Crystal record: Ti2SnO (P63/mmc)

Ti2SnO was built from Ti2SnN (P63/mmc; itself a constructed crystal) by replacing N by O.

How was it computed?
VASP relaxed the cell in r2SCAN, with PBE PAW potentials (O, Ti_sv, Sn_d), a 520 eV cutoff, Gaussian smearing of 0.1 eV. A copy was also relaxed with PBEsol (GPAW) and AM05 (VASP).

Computing times, on virtual CPUs of a shared Intel Xeon server
Method | k-points | One run
r2SCAN (VASP) | 15×15×3 | not given
PBEsol (GPAW) | 15×15×3 | 1.7 min on 8 CPUs
AM05 (VASP) | 15×15×3 | not given
PBEsol+DMFT (w2dynamics) | 12×12×4 | not given
One run is the wall time to compute the 8-atom cell from scratch, at fixed geometry with those k-points, plus any analysis of its bands, orbitals and charges, which differs between methods. DMFT's k-points and times are for primitive cells, which can have fewer atoms, and one run covers its bands and all the iterations of its loop.

Optical values are for the mean permittivity over polarisations, from direct transitions, broadened by 0.1 eV or more, and lack excitons, local fields and phonons. They have a k-mesh of their own (22×22×4), which can leave them a few per cent off. Free electrons have Gaussian fillings of 0.2 eV here, and an assumed damping of 0.1 eV. In tests on known metals, the reflectance of orange or red light was typically 5 points off, but up to 30 in coloured ones such as copper and gold. In tests on known crystals, the index and extinction at 193 nm were typically 0.1 off, and at times 0.6. The density of states is a broadened average over interpolated bands, and can be 20% or more from the value at the Fermi level itself.

Where are the atoms?
Hexagonal, P63/mmc (No. 194), with a = 3.244 Å, c = 12.897 Å
O 2a (0, 0, 0)
Ti 4f (2/3, 1/3, 0.0766)
Sn 2c (1/3, 2/3, 1/4)

What does the calculation predict?
Property | Method and value
Formation energy (eV/atom) | r2SCAN gives −1.417, PBEsol gives −1.445
Volume per atom (Å³) | r2SCAN gives 14.69, PBEsol gives 14.32, AM05 gives 14.26
Reflectance at 589 nm (%) | r2SCAN gives 53.5, PBEsol gives 50.4
Refractive index at 589 nm | r2SCAN gives 2.53, PBEsol gives 2.61
Extinction coefficient at 193 nm | r2SCAN gives 2.36, PBEsol gives 2.15
Density of states at E_F (states/eV per atom) | r2SCAN gives 0.60, PBEsol gives 0.62, AM05 gives 0.62

It has no band gap in r2SCAN, and the states at the Fermi level are mainly Ti d. Dynamical mean-field theory (PBEsol+DMFT in w2dynamics; U = 4.6 eV and J = 0.57 eV on Ti d; a static U of 8 eV on O p) describes the paramagnet at 600 K. Such results depend on U and J, and some true Mott insulators stay metals. The paramagnet is a Fermi liquid. It has a mass enhancement of 1.3 and no large unscreened d moment.